Relaxed structures: Fm-3m Cu(111) on Cmc21 MoP2(010)

12 cells of Cu(111) on 4 of MoP2(010), with [10-1] along [001]; the film is strained by −1.1% and −3.8% in the plane and +1.6% along its normal. The learned potential PET-MAD placed the film on the substrate, for up to three pairs of terminations. DFT then relaxed up to 6 Å on each side of the interface, with the rest of the substrate held and the rest of the film rigid, and the same atoms of each slab alone.

The interface (Cu72Mo24P48), relaxed in r2SCAN+rVV10:
144
Lattice="0 4.9901 0 -12.6227 0 0 0 0 40.96" pbc="T T F"
P -11.051 3.589 6.626
P -7.896 3.589 6.626
P -4.74 3.589 6.626
P -1.584 3.589 6.626
P -11.048 1.905 8.028
P -7.892 1.905 8.028
P -4.737 1.905 8.028
P -1.581 1.905 8.028
Mo -9.47 4.972 7.978
Mo -6.314 4.972 7.978
Mo -3.158 4.972 7.978
Mo -0.003 4.972 7.978
P -11.048 4.399 9.711
P -7.893 4.399 9.711
P -4.737 4.399 9.711
P -1.581 4.399 9.711
Mo -9.472 2.489 9.942
Mo -6.316 2.489 9.942
Mo -3.16 2.489 9.942
Mo -0.005 2.489 9.942
P -11.051 1.008 11.147
P -7.896 1.008 11.147
P -4.74 1.008 11.147
P -1.584 1.008 11.147
P -9.467 3.476 12.24
P -6.311 3.476 12.24
P -3.156 3.476 12.24
P 0 3.476 12.24
Mo -11.045 0 13.438
Mo -7.889 0 13.438
Mo -4.733 0 13.438
Mo -1.578 0 13.438
P -9.467 1.903 13.708
P -6.311 1.903 13.708
P -3.156 1.903 13.708
P 0 1.903 13.708
P -9.467 4.398 15.257
P -6.311 4.398 15.257
P -3.156 4.398 15.257
P 0 4.398 15.257
Mo -11.045 2.495 15.527
Mo -7.889 2.495 15.527
Mo -4.733 2.495 15.527
Mo -1.578 2.495 15.527
P -9.467 0.981 16.726
P -6.311 0.981 16.726
P -3.156 0.981 16.726
P 0 0.981 16.726
P -11.051 3.495 17.818
P -7.894 3.495 17.806
P -4.727 3.495 17.806
P -1.572 3.495 17.818
Mo -9.473 0 19.038
Mo -3.148 0 19.038
Mo 0 0.005 19.046
Mo -6.31 4.987 19.023
P -7.894 1.9 19.249
P -11.045 1.917 19.282
P -4.726 1.901 19.25
P -1.577 1.918 19.284
P -7.894 4.355 20.837
P -4.726 4.353 20.837
P -11.047 4.383 20.879
P -1.574 4.386 20.88
Mo -6.311 2.483 21.009
Mo -9.452 2.496 21.058
Mo -3.168 2.497 21.062
Mo 0.001 2.512 21.074
P -7.832 1.007 22.188
P -4.789 1.007 22.184
P -11.013 1.069 22.231
P -1.605 1.068 22.239
Cu -12.609 1.631 23.881
Cu -10.487 2.902 23.89
Cu -2.095 2.887 23.919
Cu -8.403 4.175 23.923
Cu -4.18 4.159 23.899
Cu -6.299 0.429 23.988
Cu -6.294 2.934 23.97
Cu -12.61 4.089 23.953
Cu -10.521 0.36 24.24
Cu -8.425 1.715 24.177
Cu -4.167 1.689 24.168
Cu -2.069 0.341 24.251
Cu -11.918 2.881 26.043
Cu -7.718 0.4 26.134
Cu -7.703 2.919 26.147
Cu -3.497 2.932 26.109
Cu -9.81 4.112 26.137
Cu -5.61 4.161 26.074
Cu -11.967 0.398 26.153
Cu -3.516 0.414 26.198
Cu -9.826 1.648 26.203
Cu -5.634 1.669 26.152
Cu -1.4 1.669 26.16
Cu -1.39 4.115 26.178
Cu -9.165 0.394 28.239
Cu -4.964 0.408 28.231
Cu -0.756 0.406 28.246
Cu -11.275 1.653 28.23
Cu -7.065 1.655 28.238
Cu -2.856 1.667 28.241
Cu -9.163 2.9 28.249
Cu -4.959 2.912 28.206
Cu -0.741 2.9 28.234
Cu -11.273 4.139 28.201
Cu -7.058 4.149 28.217
Cu -2.856 4.148 28.241
Cu -10.613 0.406 30.315
Cu -6.406 0.406 30.315
Cu -2.198 0.406 30.315
Cu -8.509 1.654 30.315
Cu -4.302 1.654 30.315
Cu -0.094 1.654 30.315
Cu -10.613 2.901 30.315
Cu -6.406 2.901 30.315
Cu -2.198 2.901 30.315
Cu -8.509 4.149 30.315
Cu -4.302 4.149 30.315
Cu -0.094 4.149 30.315
Cu -12.039 0.401 32.373
Cu -7.831 0.401 32.373
Cu -3.624 0.401 32.373
Cu -9.935 1.649 32.373
Cu -5.727 1.649 32.373
Cu -1.52 1.649 32.373
Cu -12.039 2.896 32.373
Cu -7.831 2.896 32.373
Cu -3.624 2.896 32.373
Cu -9.935 4.144 32.373
Cu -5.727 4.144 32.373
Cu -1.52 4.144 32.373
Cu -9.253 0.402 34.436
Cu -5.046 0.402 34.436
Cu -0.838 0.402 34.436
Cu -11.357 1.65 34.436
Cu -7.149 1.65 34.436
Cu -2.942 1.65 34.436
Cu -9.253 2.897 34.436
Cu -5.046 2.897 34.436
Cu -0.838 2.897 34.436
Cu -11.357 4.145 34.436
Cu -7.149 4.145 34.436
Cu -2.942 4.145 34.436

The strained slab of Fm-3m Cu(111) alone (Cu72), relaxed in r2SCAN+rVV10:
72
Lattice="0 4.9901 0 -12.6227 0 0 0 0 24" pbc="T T F"
Cu -10.461 0.412 6.792
Cu -6.253 0.411 6.793
Cu -2.045 0.411 6.793
Cu -12.564 1.659 6.793
Cu -8.357 1.659 6.793
Cu -4.149 1.659 6.793
Cu -10.46 2.907 6.792
Cu -6.253 2.907 6.793
Cu -2.045 2.906 6.792
Cu -12.564 4.154 6.793
Cu -8.357 4.154 6.792
Cu -4.149 4.154 6.792
Cu -11.899 0.411 8.866
Cu -7.691 0.412 8.866
Cu -3.483 0.412 8.866
Cu -9.795 1.659 8.866
Cu -5.587 1.66 8.866
Cu -1.379 1.66 8.866
Cu -11.898 2.907 8.866
Cu -7.691 2.907 8.866
Cu -3.483 2.907 8.866
Cu -9.795 4.155 8.866
Cu -5.587 4.155 8.866
Cu -1.379 4.154 8.866
Cu -9.15 0.413 10.95
Cu -4.942 0.413 10.95
Cu -0.735 0.413 10.95
Cu -11.254 1.66 10.949
Cu -7.046 1.66 10.95
Cu -2.838 1.66 10.95
Cu -9.15 2.908 10.949
Cu -4.942 2.908 10.95
Cu -0.735 2.908 10.95
Cu -11.253 4.155 10.949
Cu -7.046 4.155 10.95
Cu -2.838 4.155 10.95
Cu -10.59 0.413 13.033
Cu -6.382 0.413 13.033
Cu -2.175 0.413 13.033
Cu -8.486 1.661 13.033
Cu -4.279 1.661 13.033
Cu -0.071 1.661 13.033
Cu -10.59 2.908 13.033
Cu -6.382 2.908 13.033
Cu -2.175 2.908 13.033
Cu -8.486 4.156 13.033
Cu -4.279 4.156 13.033
Cu -0.071 4.156 13.033
Cu -12.016 0.408 15.091
Cu -7.808 0.408 15.091
Cu -3.6 0.408 15.091
Cu -9.912 1.655 15.091
Cu -5.704 1.655 15.091
Cu -1.497 1.655 15.091
Cu -12.016 2.903 15.091
Cu -7.808 2.903 15.091
Cu -3.6 2.903 15.091
Cu -9.912 4.15 15.091
Cu -5.704 4.15 15.091
Cu -1.497 4.15 15.091
Cu -9.23 0.409 17.154
Cu -5.022 0.409 17.154
Cu -0.815 0.409 17.154
Cu -11.334 1.657 17.154
Cu -7.126 1.657 17.154
Cu -2.918 1.657 17.154
Cu -9.23 2.904 17.154
Cu -5.022 2.904 17.154
Cu -0.815 2.904 17.154
Cu -11.334 4.152 17.154
Cu -7.126 4.152 17.154
Cu -2.918 4.152 17.154
